Relaxed structures from a DFT study of Sb substituting for Si at the coincidence interface of tetragonal WSi2(110) with Si-terminated 3C-SiC(111)

They can include metastable forms and reference structures, such as a clean host or a free molecule. Learned potentials proposed many of the starting structures, and made any amorphous part.

A periodic cell (C36SbSi83W24), relaxed in r2SCAN with the first 30 atoms held:
144
Lattice="9.0288 0 0 4.4595 7.8506 0 -0.4558 -0.2653 24.1476" pbc="T T T"
Si -0.055 -0.036 20.827
Si 7.448 2.585 20.827
Si 1.467 2.605 20.884
Si 4.468 2.589 20.877
Si 2.936 5.221 20.877
Si 5.922 5.197 20.877
Si 2.953 -0.04 21.004
Si 5.972 -0.029 20.993
Si 8.93 5.203 21.004
C 8.975 1.719 21.373
C 4.418 4.322 21.438
C 2.96 1.753 21.627
C 5.986 1.76 21.574
C 7.391 4.273 21.568
C 10.493 4.323 21.627
C 5.844 6.931 21.568
C 8.92 6.942 21.581
C 11.993 6.951 21.574
Si 8.912 1.683 23.246
Si 4.374 4.296 23.319
Si 4.36 1.635 23.593
W 6.633 2.965 23.634
Si 11.082 5.598 23.593
W 4.332 6.918 23.634
Si 2.108 0.339 23.692
Si 6.671 0.378 23.738
W 2.113 2.98 23.669
Si 8.842 4.28 23.692
Si 6.616 5.601 23.697
W 8.863 6.909 23.809
Si 1.453 2.596 1.686
Si 5.958 2.609 1.717
Si 3.679 3.891 1.682
Si 8.198 3.871 1.738
Si 3.689 6.507 1.717
Si 5.893 7.831 1.738
W 3.711 1.28 1.793
W 8.227 1.284 1.799
W 5.934 5.204 1.775
W 10.452 5.209 1.793
Si 8.183 6.513 1.802
Si 10.442 7.828 1.801
Si 2.591 0.633 4.011
Si 7.115 0.637 4.012
Si 4.828 1.933 4.013
Si 9.345 1.934 4.02
W 2.567 3.244 4.018
W 7.08 3.245 4.023
Si 4.816 4.554 4.001
Si 9.337 4.555 4.012
Si 7.049 5.853 4.006
Si 11.573 5.857 4.013
W 4.796 7.168 4.023
W 9.312 7.17 4.045
Si 1.46 -0.028 6.283
Si 5.976 -0.027 6.298
W 3.71 1.284 6.273
W 8.226 1.282 6.269
Si 1.449 2.594 6.278
Si 5.963 2.59 6.28
Si 3.678 3.891 6.277
Si 8.204 3.897 6.283
W 5.94 5.207 6.255
W 10.456 5.206 6.273
Si 3.676 6.52 6.279
Si 8.2 6.523 6.288
W 2.571 3.247 8.51
W 7.088 3.238 8.499
Si 4.806 4.548 8.489
Si 7.081 5.871 8.512
W 4.794 7.178 8.499
W 9.32 7.174 8.521
Si 2.597 0.642 8.576
Si 7.1 0.627 8.607
Si 4.835 1.924 8.577
Si 9.327 1.924 8.565
Si 9.348 4.556 8.576
Si 11.568 5.868 8.577
W 5.935 5.204 10.611
Si 3.751 3.933 10.74
W 3.757 1.254 10.808
W 8.183 1.258 10.78
Si 5.966 2.608 10.821
Si 8.123 3.957 10.765
W 10.454 5.262 10.808
Si 3.693 6.514 10.822
Si 8.194 6.519 10.812
Si 5.931 7.723 10.764
Si 5.983 -0.023 11.036
Sb 1.446 2.591 11.215
Si 5.944 5.21 13.147
Si -0.085 0.033 13.273
Si 3.037 0.051 13.291
Si 4.406 2.507 13.266
Si 7.493 2.525 13.273
Si 2.834 5.209 13.265
Si 9.051 5.231 13.291
Si 5.982 -0.023 13.374
Si 1.445 2.592 13.681
C 4.413 4.32 13.819
C 7.482 4.33 13.843
C 5.938 6.982 13.843
C 5.958 1.724 13.966
C 11.948 6.945 13.966
C 8.945 6.957 13.995
C 2.967 1.713 14.122
C 8.951 1.706 14.099
C 10.461 4.349 14.122
Si 5.957 1.719 15.85
Si 4.43 4.329 15.759
Si 7.466 4.336 15.788
Si 11.943 6.946 15.85
Si 5.935 6.965 15.788
Si 8.957 1.709 15.947
Si 8.938 6.953 15.871
Si 2.971 1.712 15.958
Si 10.463 4.353 15.958
C 5.944 3.475 16.428
C 4.435 6.067 16.428
C 1.455 0.83 16.528
C 4.479 0.831 16.548
C 7.446 0.829 16.512
C 2.962 3.475 16.522
C 8.947 3.471 16.528
C 7.432 6.076 16.471
C 10.441 6.099 16.548
Si 5.945 3.467 18.328
Si 4.429 6.072 18.328
Si 1.456 0.836 18.396
Si 4.467 0.825 18.428
Si 7.453 0.833 18.379
Si 2.956 3.471 18.383
Si 8.952 3.468 18.396
Si 7.436 6.078 18.389
Si 10.43 6.092 18.428
C -0.058 -0.043 18.965
C 1.455 2.598 19.006
C 4.455 2.578 19.006
C 7.44 2.586 18.965
C 2.92 5.216 19.006
C 5.931 5.203 18.989
C 2.947 -0.031 19.078
C 5.976 -0.026 19.093
C 8.935 5.193 19.078

A periodic cell (C36SbSi83W24), relaxed in r2SCAN with the first 30 atoms held:
144
Lattice="9.0288 0 0 4.4595 7.8506 0 -0.4558 -0.2653 24.1476" pbc="T T T"
Si -0.055 -0.036 20.827
Si 7.448 2.585 20.827
Si 1.467 2.605 20.884
Si 4.468 2.589 20.877
Si 2.936 5.221 20.877
Si 5.922 5.197 20.877
Si 2.953 -0.04 21.004
Si 5.972 -0.029 20.993
Si 8.93 5.203 21.004
C 8.975 1.719 21.373
C 4.418 4.322 21.438
C 2.96 1.753 21.627
C 5.986 1.76 21.574
C 7.391 4.273 21.568
C 10.493 4.323 21.627
C 5.844 6.931 21.568
C 8.92 6.942 21.581
C 11.993 6.951 21.574
Si 8.912 1.683 23.246
Si 4.374 4.296 23.319
Si 4.36 1.635 23.593
W 6.633 2.965 23.634
Si 11.082 5.598 23.593
W 4.332 6.918 23.634
Si 2.108 0.339 23.692
Si 6.671 0.378 23.738
W 2.113 2.98 23.669
Si 8.842 4.28 23.692
Si 6.616 5.601 23.697
W 8.863 6.909 23.809
Si 1.453 2.596 1.686
Si 5.958 2.609 1.717
Si 3.679 3.891 1.683
Si 8.198 3.871 1.738
Si 3.689 6.507 1.717
Si 5.893 7.831 1.738
W 3.711 1.28 1.794
W 8.227 1.284 1.799
W 5.934 5.204 1.775
W 10.452 5.21 1.794
Si 8.183 6.513 1.802
Si 10.442 7.828 1.801
Si 2.591 0.633 4.012
Si 7.117 0.638 4.014
Si 4.828 1.934 4.013
Si 9.347 1.935 4.017
W 2.567 3.244 4.018
W 7.08 3.245 4.024
Si 4.816 4.553 4.001
Si 9.337 4.555 4.012
Si 7.048 5.853 4.007
Si 11.573 5.857 4.013
W 4.796 7.168 4.023
W 9.312 7.171 4.045
Si 1.457 -0.026 6.281
Si 5.976 -0.027 6.293
W 3.71 1.283 6.274
W 8.228 1.284 6.27
Si 1.45 2.594 6.282
Si 5.962 2.593 6.283
Si 3.677 3.89 6.28
Si 8.204 3.895 6.281
W 5.937 5.206 6.257
W 10.455 5.207 6.274
Si 3.677 6.518 6.283
Si 8.197 6.521 6.284
W 2.564 3.243 8.514
W 7.085 3.238 8.503
Si 4.799 4.544 8.503
Si 7.073 5.867 8.504
W 4.793 7.176 8.503
W 9.312 7.17 8.515
Si 2.589 0.641 8.569
Si 7.136 0.649 8.565
Si 4.825 1.926 8.582
Si 9.361 1.943 8.599
Si 9.343 4.549 8.569
Si 11.565 5.859 8.582
W 5.948 5.212 10.616
Si 1.465 -0.011 10.788
W 3.674 1.307 10.806
W 8.265 1.306 10.779
Si 5.961 2.716 10.806
Si 3.657 3.879 10.79
Si 8.221 3.895 10.788
W 10.458 5.164 10.806
Si 3.784 6.457 10.806
Si 8.104 6.468 10.776
Sb 5.981 -0.023 11.121
Si 1.445 2.592 11.14
Si 5.945 5.211 13.153
Si -0.071 0.037 13.272
Si 3.019 0.059 13.287
Si 4.389 2.516 13.266
Si 7.503 2.535 13.272
Si 2.833 5.189 13.266
Si 9.049 5.211 13.287
Si 1.442 2.59 13.475
Si 5.981 -0.023 13.586
C 4.417 4.321 13.83
C 7.477 4.331 13.853
C 5.937 6.977 13.853
C 5.955 1.748 13.983
C 8.92 6.942 14.01
C 11.968 6.93 13.983
C 2.943 1.724 14.094
C 8.967 1.715 14.07
C 10.459 4.323 14.094
Si 4.43 4.329 15.765
Si 7.464 4.336 15.794
Si 5.934 6.964 15.794
Si 2.957 1.719 15.931
Si 5.955 1.732 15.872
Si 8.968 1.715 15.92
Si 10.461 4.337 15.931
Si 8.925 6.945 15.89
Si 11.954 6.938 15.872
C 5.943 3.482 16.442
C 4.441 6.063 16.442
C 1.453 0.831 16.521
C 4.469 0.834 16.539
C 7.453 0.833 16.503
C 2.96 3.473 16.515
C 8.947 3.468 16.521
C 7.425 6.072 16.485
C 10.439 6.089 16.539
Si 5.944 3.469 18.337
Si 4.43 6.071 18.337
Si 1.455 0.837 18.391
Si 4.463 0.827 18.424
Si 7.455 0.835 18.376
Si 2.953 3.469 18.377
Si 8.953 3.467 18.39
Si 7.434 6.077 18.397
Si 10.43 6.087 18.424
C -0.057 -0.043 18.965
C 1.454 2.597 19.004
C 4.453 2.578 19.005
C 7.441 2.586 18.965
C 2.919 5.214 19.005
C 5.931 5.202 18.996
C 2.945 -0.031 19.077
C 5.975 -0.027 19.085
C 8.934 5.191 19.077

A periodic cell (C36SbSi83W24), relaxed in r2SCAN with the first 30 atoms held:
144
Lattice="9.0288 0 0 4.4595 7.8506 0 -0.4558 -0.2653 24.1476" pbc="T T T"
Si -0.055 -0.036 20.827
Si 7.448 2.585 20.827
Si 1.467 2.605 20.884
Si 4.468 2.589 20.877
Si 2.936 5.221 20.877
Si 5.922 5.197 20.877
Si 2.953 -0.04 21.004
Si 5.972 -0.029 20.993
Si 8.93 5.203 21.004
C 8.975 1.719 21.373
C 4.418 4.322 21.438
C 2.96 1.753 21.627
C 5.986 1.76 21.574
C 7.391 4.273 21.568
C 10.493 4.323 21.627
C 5.844 6.931 21.568
C 8.92 6.942 21.581
C 11.993 6.951 21.574
Si 8.912 1.683 23.246
Si 4.374 4.296 23.319
Si 4.36 1.635 23.593
W 6.633 2.965 23.634
Si 11.082 5.598 23.593
W 4.332 6.918 23.634
Si 2.108 0.339 23.692
Si 6.671 0.378 23.738
W 2.113 2.98 23.669
Si 8.842 4.28 23.692
Si 6.616 5.601 23.697
W 8.863 6.909 23.809
Si 1.453 2.596 1.688
Si 5.958 2.608 1.718
Si 3.678 3.891 1.684
Si 8.197 3.871 1.739
Si 3.689 6.507 1.718
Si 5.893 7.831 1.739
W 3.711 1.279 1.795
W 8.227 1.284 1.801
W 5.934 5.204 1.777
W 10.452 5.209 1.795
Si 8.183 6.513 1.804
Si 10.442 7.828 1.803
Si 2.591 0.633 4.015
Si 7.116 0.637 4.017
Si 4.827 1.933 4.016
Si 9.345 1.934 4.022
W 2.566 3.244 4.021
W 7.079 3.245 4.027
Si 4.815 4.553 4.002
Si 9.337 4.555 4.015
Si 7.048 5.853 4.01
Si 11.572 5.857 4.016
W 4.796 7.168 4.026
W 9.312 7.17 4.049
Si 1.457 -0.026 6.286
Si 5.979 -0.025 6.303
W 3.71 1.282 6.278
W 8.227 1.284 6.275
Si 1.449 2.593 6.286
Si 5.962 2.591 6.283
Si 3.675 3.889 6.281
Si 8.204 3.894 6.286
W 5.936 5.205 6.259
W 10.454 5.207 6.278
Si 3.675 6.519 6.283
Si 8.2 6.523 6.29
W 2.561 3.241 8.52
W 7.086 3.239 8.506
Si 4.791 4.539 8.501
Si 7.053 5.856 8.493
W 4.794 7.177 8.506
W 9.33 7.181 8.523
Si 2.598 0.644 8.577
Si 7.112 0.635 8.608
Si 4.831 1.928 8.586
Si 9.352 1.938 8.594
Si 9.35 4.556 8.577
Si 11.57 5.863 8.585
W 5.905 5.187 10.623
Si 1.382 0.042 10.765
W 3.732 1.346 10.818
W 8.226 1.284 10.784
Si 5.957 2.639 10.82
Si 8.226 3.797 10.765
Si 3.687 3.896 10.795
W 10.52 5.195 10.817
Si 3.715 6.491 10.82
Si 6.067 0.027 11.017
Sb 8.167 6.504 11.001
Si 1.476 2.61 11.142
Si 5.929 5.201 13.162
Si -0.079 0.032 13.272
Si 4.396 2.513 13.259
Si 7.495 2.53 13.271
Si 2.834 5.196 13.259
Si 5.982 -0.023 13.37
Si 3.016 0.059 13.372
Si 9.048 5.209 13.371
Si 1.442 2.59 13.476
C 4.408 4.316 13.835
C 7.471 4.328 13.861
C 5.931 6.973 13.861
C 5.955 1.728 13.954
C 11.95 6.94 13.954
C 8.95 6.96 14.019
C 2.945 1.736 14.106
C 8.966 1.714 14.061
C 10.471 4.319 14.106
Si 5.956 1.72 15.843
Si 4.427 4.327 15.765
Si 7.461 4.335 15.803
Si 11.944 6.945 15.843
Si 5.932 6.962 15.803
Si 2.958 1.722 15.943
Si 8.966 1.714 15.915
Si 10.465 4.337 15.943
Si 8.943 6.956 15.891
C 5.941 3.474 16.432
C 4.432 6.065 16.432
C 1.452 0.832 16.522
C 4.472 0.839 16.541
C 7.451 0.833 16.494
C 2.961 3.474 16.525
C 8.947 3.467 16.522
C 7.432 6.076 16.48
C 10.445 6.089 16.541
Si 5.944 3.465 18.331
Si 4.427 6.072 18.331
Si 1.454 0.837 18.392
Si 4.465 0.828 18.424
Si 7.454 0.834 18.369
Si 2.954 3.47 18.384
Si 8.953 3.466 18.392
Si 7.435 6.078 18.394
Si 10.432 6.088 18.424
C -0.059 -0.042 18.963
C 1.454 2.597 19.006
C 4.454 2.578 19.007
C 7.441 2.585 18.963
C 2.92 5.215 19.007
C 5.93 5.202 18.99
C 2.946 -0.03 19.076
C 5.976 -0.026 19.085
C 8.935 5.191 19.076

A periodic cell (C36SbSi83W24), relaxed in r2SCAN with the first 30 atoms held:
144
Lattice="9.0288 0 0 4.4595 7.8506 0 -0.4558 -0.2653 24.1476" pbc="T T T"
Si -0.055 -0.036 20.827
Si 7.448 2.585 20.827
Si 1.467 2.605 20.884
Si 4.468 2.589 20.877
Si 2.936 5.221 20.877
Si 5.922 5.197 20.877
Si 2.953 -0.04 21.004
Si 5.972 -0.029 20.993
Si 8.93 5.203 21.004
C 8.975 1.719 21.373
C 4.418 4.322 21.438
C 2.96 1.753 21.627
C 5.986 1.76 21.574
C 7.391 4.273 21.568
C 10.493 4.323 21.627
C 5.844 6.931 21.568
C 8.92 6.942 21.581
C 11.993 6.951 21.574
Si 8.912 1.683 23.246
Si 4.374 4.296 23.319
Si 4.36 1.635 23.593
W 6.633 2.965 23.634
Si 11.082 5.598 23.593
W 4.332 6.918 23.634
Si 2.108 0.339 23.692
Si 6.671 0.378 23.738
W 2.113 2.98 23.669
Si 8.842 4.28 23.692
Si 6.616 5.601 23.697
W 8.863 6.909 23.809
Si 1.433 -0.019 1.739
Si 5.958 2.61 1.719
Si 10.482 2.598 1.688
Si 3.679 3.893 1.684
Si 8.197 3.872 1.739
Si 3.689 6.509 1.718
W 3.711 1.281 1.795
W 8.227 1.285 1.802
W 5.934 5.206 1.778
W 10.452 5.211 1.795
Si 8.183 6.515 1.805
Si 10.442 7.83 1.803
Si 2.591 0.636 4.013
Si 7.116 0.64 4.019
Si 4.828 1.937 4.014
Si 9.344 1.937 4.024
W 2.566 3.247 4.021
W 7.079 3.248 4.026
Si 4.816 4.556 4.006
Si 9.335 4.557 4.012
Si 7.048 5.855 4.012
Si 11.572 5.86 4.016
W 4.796 7.171 4.027
W 9.313 7.173 4.048
Si 1.458 -0.021 6.283
Si 5.977 -0.021 6.304
W 3.711 1.288 6.274
W 8.226 1.286 6.278
Si 1.445 2.597 6.285
Si 5.964 2.597 6.285
Si 3.678 3.894 6.285
Si 8.201 3.898 6.286
W 5.938 5.212 6.264
W 10.452 5.209 6.274
Si 3.678 6.526 6.283
Si 8.2 6.525 6.292
W 2.558 3.247 8.52
W 7.081 3.245 8.501
Si 4.801 4.552 8.517
Si 7.082 5.875 8.521
Si 11.543 5.854 8.542
W 4.807 7.187 8.499
W 9.325 7.184 8.535
Si 2.598 0.649 8.553
Si 7.112 0.645 8.623
Si 4.831 1.934 8.574
Si 9.347 1.946 8.615
Si 9.333 4.553 8.579
W 5.979 5.19 10.627
Si 1.547 0.038 10.752
W 3.707 1.283 10.804
W 8.203 1.352 10.798
Si 5.968 2.641 10.81
Si 3.658 3.787 10.784
Si 8.194 3.918 10.807
W 10.393 5.199 10.82
Si 8.169 6.504 10.807
Si 5.885 0.04 11.018
Sb 3.705 6.509 10.995
Si 1.42 2.61 11.144
Si 5.96 5.199 13.166
Si 3.026 0.049 13.288
Si 4.399 2.511 13.267
Si 7.501 2.526 13.265
Si 2.829 5.179 13.337
Si 9.05 5.213 13.281
Si -0.065 0.037 13.361
Si 5.976 -0.027 13.371
Si 1.443 2.588 13.475
C 4.421 4.316 13.839
C 7.485 4.322 13.858
C 5.944 6.97 13.866
C 5.957 1.725 13.953
C 8.938 6.948 13.981
C 11.94 6.942 13.985
C 2.946 1.72 14.085
C 8.968 1.724 14.085
C 10.447 4.314 14.109
Si 5.955 1.718 15.843
Si 4.433 4.326 15.773
Si 7.467 4.331 15.794
Si 5.938 6.959 15.805
Si 2.959 1.715 15.926
Si 8.967 1.717 15.933
Si 10.458 4.334 15.943
Si 8.935 6.949 15.864
Si 11.936 6.946 15.868
C 5.945 3.471 16.433
C 4.433 6.066 16.436
C 1.455 0.829 16.523
C 4.471 0.831 16.529
C 7.45 0.835 16.504
C 2.96 3.47 16.516
C 8.946 3.467 16.533
C 7.433 6.071 16.477
C 10.434 6.087 16.54
Si 5.945 3.464 18.331
Si 4.427 6.071 18.334
Si 1.456 0.836 18.392
Si 4.464 0.825 18.417
Si 7.453 0.835 18.375
Si 2.954 3.467 18.379
Si 8.953 3.466 18.397
Si 7.437 6.077 18.392
Si 10.428 6.087 18.424
C -0.058 -0.043 18.964
C 1.455 2.596 19.006
C 4.454 2.576 19.003
C 7.44 2.585 18.967
C 2.918 5.213 19.004
C 5.931 5.201 18.991
C 2.946 -0.032 19.075
C 5.975 -0.027 19.085
C 8.934 5.191 19.079

A periodic cell (C36SbSi83W24), relaxed in r2SCAN with the first 30 atoms held:
144
Lattice="9.0288 0 0 4.4595 7.8506 0 -0.4558 -0.2653 24.1476" pbc="T T T"
Si -0.055 -0.036 20.827
Si 7.448 2.585 20.827
Si 1.467 2.605 20.884
Si 4.468 2.589 20.877
Si 2.936 5.221 20.877
Si 5.922 5.197 20.877
Si 2.953 -0.04 21.004
Si 5.972 -0.029 20.993
Si 8.93 5.203 21.004
C 8.975 1.719 21.373
C 4.418 4.322 21.438
C 2.96 1.753 21.627
C 5.986 1.76 21.574
C 7.391 4.273 21.568
C 10.493 4.323 21.627
C 5.844 6.931 21.568
C 8.92 6.942 21.581
C 11.993 6.951 21.574
Si 8.912 1.683 23.246
Si 4.374 4.296 23.319
Si 4.36 1.635 23.593
W 6.633 2.965 23.634
Si 11.082 5.598 23.593
W 4.332 6.918 23.634
Si 2.108 0.339 23.692
Si 6.671 0.378 23.738
W 2.113 2.98 23.669
Si 8.842 4.28 23.692
Si 6.616 5.601 23.697
W 8.863 6.909 23.809
Si 1.432 -0.017 1.739
Si 5.956 2.612 1.718
Si 10.48 2.599 1.688
Si 3.677 3.894 1.685
Si 8.195 3.874 1.74
Si 3.687 6.511 1.718
Si 5.981 -0.019 1.804
W 3.709 1.282 1.795
W 8.225 1.287 1.802
W 5.932 5.207 1.778
W 10.45 5.212 1.795
Si 8.181 6.516 1.805
Si 2.587 0.639 4.015
Si 7.113 0.644 4.018
Si 4.825 1.94 4.014
Si 9.341 1.941 4.026
W 2.562 3.25 4.022
W 7.076 3.251 4.026
Si 4.812 4.559 4.006
Si 9.332 4.56 4.013
Si 7.045 5.859 4.012
Si 11.569 5.863 4.015
W 4.792 7.174 4.027
W 9.309 7.176 4.048
Si 1.45 -0.018 6.283
Si 5.972 -0.015 6.3
W 3.706 1.295 6.275
W 8.221 1.292 6.278
Si 1.441 2.603 6.292
Si 5.959 2.601 6.286
Si 3.671 3.898 6.285
Si 8.196 3.904 6.285
W 5.931 5.216 6.264
W 10.449 5.213 6.275
Si 3.668 6.528 6.284
Si 8.193 6.53 6.293
Si 2.609 0.663 8.539
W 2.549 3.25 8.535
W 7.08 3.254 8.5
Si 4.79 4.552 8.512
Si 7.067 5.883 8.526
W 4.775 7.18 8.496
W 9.315 7.189 8.526
Si 7.1 0.648 8.622
Si 4.832 1.942 8.585
Si 9.334 1.949 8.617
Si 9.332 4.565 8.569
Si 11.554 5.872 8.562
W 5.935 5.184 10.626
W 3.765 1.33 10.822
W 8.163 1.34 10.801
Si 5.955 2.646 10.83
Si 3.685 3.899 10.794
Si 8.179 3.918 10.785
W 10.452 5.239 10.804
Si 3.611 6.467 10.783
Si 8.264 6.468 10.794
Sb 1.459 -0.016 10.975
Si 5.974 0.007 11.04
Si 1.432 2.734 11.117
Si 5.948 5.191 13.162
Si 4.409 2.508 13.262
Si 7.497 2.523 13.266
Si 2.838 5.195 13.266
Si 9.052 5.217 13.291
Si -0.09 0.016 13.356
Si 3.051 0.039 13.359
Si 5.983 -0.022 13.374
Si 1.45 2.588 13.466
C 4.415 4.315 13.831
C 7.486 4.323 13.852
C 5.944 6.961 13.885
C 5.961 1.724 13.966
C 8.958 6.943 14.005
C 11.94 6.93 13.975
C 2.951 1.724 14.093
C 8.974 1.715 14.069
C 10.464 4.319 14.086
Si 5.959 1.717 15.847
Si 4.431 4.324 15.765
Si 7.469 4.33 15.792
Si 5.94 6.954 15.818
Si 2.962 1.717 15.934
Si 8.971 1.714 15.923
Si 10.465 4.333 15.927
Si 8.944 6.946 15.881
Si 11.941 6.939 15.861
C 5.946 3.472 16.431
C 4.434 6.061 16.439
C 1.458 0.829 16.524
C 4.474 0.831 16.535
C 7.455 0.83 16.499
C 2.961 3.47 16.517
C 8.951 3.466 16.522
C 7.439 6.069 16.483
C 10.443 6.082 16.541
Si 5.946 3.464 18.329
Si 4.428 6.069 18.335
Si 1.457 0.836 18.393
Si 4.466 0.825 18.42
Si 7.456 0.833 18.372
Si 2.955 3.468 18.378
Si 8.955 3.465 18.391
Si 7.439 6.075 18.396
Si 10.432 6.084 18.424
C -0.056 -0.044 18.964
C 1.456 2.596 19.006
C 4.455 2.576 19.004
C 7.443 2.584 18.963
C 2.92 5.212 19.007
C 5.932 5.2 18.992
C 2.948 -0.033 19.077
C 5.977 -0.029 19.084
C 8.937 5.188 19.079

A periodic cell (C36SbSi83W24), relaxed in r2SCAN with the first 30 atoms held:
144
Lattice="9.0288 0 0 4.4595 7.8506 0 -0.4558 -0.2653 24.1476" pbc="T T T"
Si -0.055 -0.036 20.827
Si 7.448 2.585 20.827
Si 1.467 2.605 20.884
Si 4.468 2.589 20.877
Si 2.936 5.221 20.877
Si 5.922 5.197 20.877
Si 2.953 -0.04 21.004
Si 5.972 -0.029 20.993
Si 8.93 5.203 21.004
C 8.975 1.719 21.373
C 4.418 4.322 21.438
C 2.96 1.753 21.627
C 5.986 1.76 21.574
C 7.391 4.273 21.568
C 10.493 4.323 21.627
C 5.844 6.931 21.568
C 8.92 6.942 21.581
C 11.993 6.951 21.574
Si 8.912 1.683 23.246
Si 4.374 4.296 23.319
Si 4.36 1.635 23.593
W 6.633 2.965 23.634
Si 11.082 5.598 23.593
W 4.332 6.918 23.634
Si 2.108 0.339 23.692
Si 6.671 0.378 23.738
W 2.113 2.98 23.669
Si 8.842 4.28 23.692
Si 6.616 5.601 23.697
W 8.863 6.909 23.809
Si 5.957 2.608 1.719
Si 10.48 2.596 1.688
Si 3.677 3.891 1.685
Si 8.196 3.87 1.74
Si 3.687 6.507 1.719
Si 5.891 7.83 1.74
W 3.709 1.279 1.796
W 8.225 1.283 1.802
W 5.932 5.203 1.777
W 10.45 5.209 1.796
Si 8.181 6.513 1.804
Si 10.441 7.827 1.803
Si 2.587 0.632 4.015
Si 7.113 0.636 4.017
Si 4.824 1.933 4.018
Si 9.341 1.933 4.024
W 2.562 3.243 4.022
W 7.076 3.244 4.027
Si 4.813 4.552 4.004
Si 9.334 4.554 4.015
Si 7.046 5.852 4.008
Si 11.569 5.856 4.018
W 4.793 7.167 4.027
W 9.309 7.17 4.048
Si 1.453 -0.028 6.285
Si 5.971 -0.029 6.303
W 3.704 1.282 6.279
W 8.22 1.281 6.276
Si 1.439 2.589 6.288
Si 5.958 2.588 6.288
Si 3.67 3.887 6.282
Si 8.199 3.893 6.285
W 5.936 5.206 6.259
W 10.451 5.203 6.279
Si 3.67 6.519 6.288
Si 8.196 6.522 6.292
W 2.546 3.233 8.512
W 7.08 3.236 8.508
Si 4.815 4.554 8.479
Si 7.078 5.871 8.514
W 4.788 7.174 8.508
W 9.318 7.175 8.526
Si 2.586 0.633 8.58
Si 7.101 0.629 8.603
Si 4.821 1.92 8.59
Si 9.342 1.933 8.605
Si 9.334 4.553 8.58
Si 11.557 5.86 8.59
W 5.959 5.22 10.623
Si 1.472 -0.056 10.795
W 3.699 1.201 10.823
W 8.208 1.274 10.782
Si 6.045 2.565 10.809
Si 8.184 3.924 10.795
W 10.378 5.239 10.823
Si 8.157 6.499 10.814
Si 3.693 6.605 10.809
Si 5.953 -0.039 11.033
Sb 3.665 3.884 10.973
Si 1.332 2.526 11.121
Si 5.961 5.22 13.16
Si -0.072 0.036 13.275
Si 3.033 0.053 13.28
Si 4.422 2.504 13.345
Si 7.503 2.535 13.275
Si 2.839 5.223 13.345
Si 9.051 5.226 13.28
Si 5.979 -0.025 13.371
Si 1.45 2.595 13.465
C 4.431 4.33 13.86
C 7.486 4.331 13.854
C 5.941 6.985 13.855
C 5.974 1.72 13.973
C 8.942 6.955 13.99
C 11.953 6.96 13.973
C 2.946 1.723 14.095
C 8.976 1.72 14.06
C 10.459 4.326 14.095
Si 4.439 4.334 15.788
Si 7.47 4.337 15.793
Si 5.939 6.969 15.793
Si 2.959 1.719 15.934
Si 5.964 1.718 15.86
Si 8.973 1.718 15.915
Si 10.463 4.34 15.934
Si 8.939 6.953 15.864
Si 11.946 6.953 15.86
C 5.951 3.475 16.439
C 4.439 6.074 16.439
C 1.456 0.834 16.523
C 4.474 0.835 16.534
C 7.46 0.838 16.504
C 2.963 3.475 16.518
C 8.951 3.47 16.523
C 7.434 6.078 16.473
C 10.443 6.093 16.534
Si 5.949 3.467 18.334
Si 4.431 6.075 18.335
Si 1.457 0.839 18.392
Si 4.466 0.827 18.42
Si 7.459 0.837 18.375
Si 2.955 3.47 18.38
Si 8.956 3.468 18.392
Si 7.438 6.08 18.389
Si 10.432 6.09 18.42
C -0.055 -0.04 18.966
C 1.456 2.598 19.006
C 4.456 2.578 19.004
C 7.444 2.587 18.966
C 2.921 5.216 19.004
C 5.933 5.204 18.991
C 2.948 -0.03 19.075
C 5.978 -0.025 19.084
C 8.937 5.193 19.075
